Relaxed crystal structures

Hf2Ir5Si3 (Cmc21), relaxed in r2SCAN:
{"group": "Cmc2_1", "cell": {"a": 3.905, "b": 23.42, "c": 6.542}, "sites": [["Hf", "4a", 0, 0.0229, 0], ["Hf", "4a", 0, 0.3245, 0.0289], ["Ir", "4a", 0, 0.0967, 0.3611], ["Ir", "4a", 0, 0.207, 0.255], ["Ir", "4a", 0, 0.2068, 0.8369], ["Ir", "4a", 0, 0.3738, 0.545], ["Ir", "4a", 0, 0.4448, 0.1652], ["Si", "4a", 0, 0.1119, 0.7491], ["Si", "4a", 0, 0.2671, 0.5446], ["Si", "4a", 0, 0.4575, 0.794]]}

Ho4HfIr5 (P4/mmm), relaxed in r2SCAN:
{"group": "P4/mmm", "cell": {"a": 3.29, "c": 17.572}, "sites": [["Ho", "2g", 0, 0, 0.1978], ["Ho", "2g", 0, 0, 0.3992], ["Hf", "1a", 0, 0, 0], ["Ir", "1d", 0.5, 0.5, 0.5], ["Ir", "2h", 0.5, 0.5, 0.0879], ["Ir", "2h", 0.5, 0.5, 0.2963]]}

Mg3HfIr4 (P4/mmm), relaxed in r2SCAN:
{"group": "P4/mmm", "cell": {"a": 4.428, "c": 6.261}, "sites": [["Mg", "1a", 0, 0, 0], ["Mg", "1b", 0, 0, 0.5], ["Mg", "1c", 0.5, 0.5, 0], ["Hf", "1d", 0.5, 0.5, 0.5], ["Ir", "4i", 0, 0.5, 0.2461]]}

CaHf2Ir3 (P4/mmm), relaxed in OFR2:
{"group": "P4/mmm", "cell": {"a": 3.2, "c": 10.606}, "sites": [["Ca", "1a", 0, 0, 0], ["Hf", "2g", 0, 0, 0.338], ["Ir", "1d", 0.5, 0.5, 0.5], ["Ir", "2h", 0.5, 0.5, 0.2]]}

YHf3Ir2 (Fmm2), relaxed in r2SCAN:
{"group": "Fmm2", "cell": {"a": 5.866, "b": 9.451, "c": 9.016}, "sites": [["Y", "4a", 0, 0, 0.17], ["Hf", "4a", 0, 0, 0.8139], ["Hf", "8c", 0, 0.1758, 0.5149], ["Ir", "8b", 0.25, 0.25, 0.2701]]}
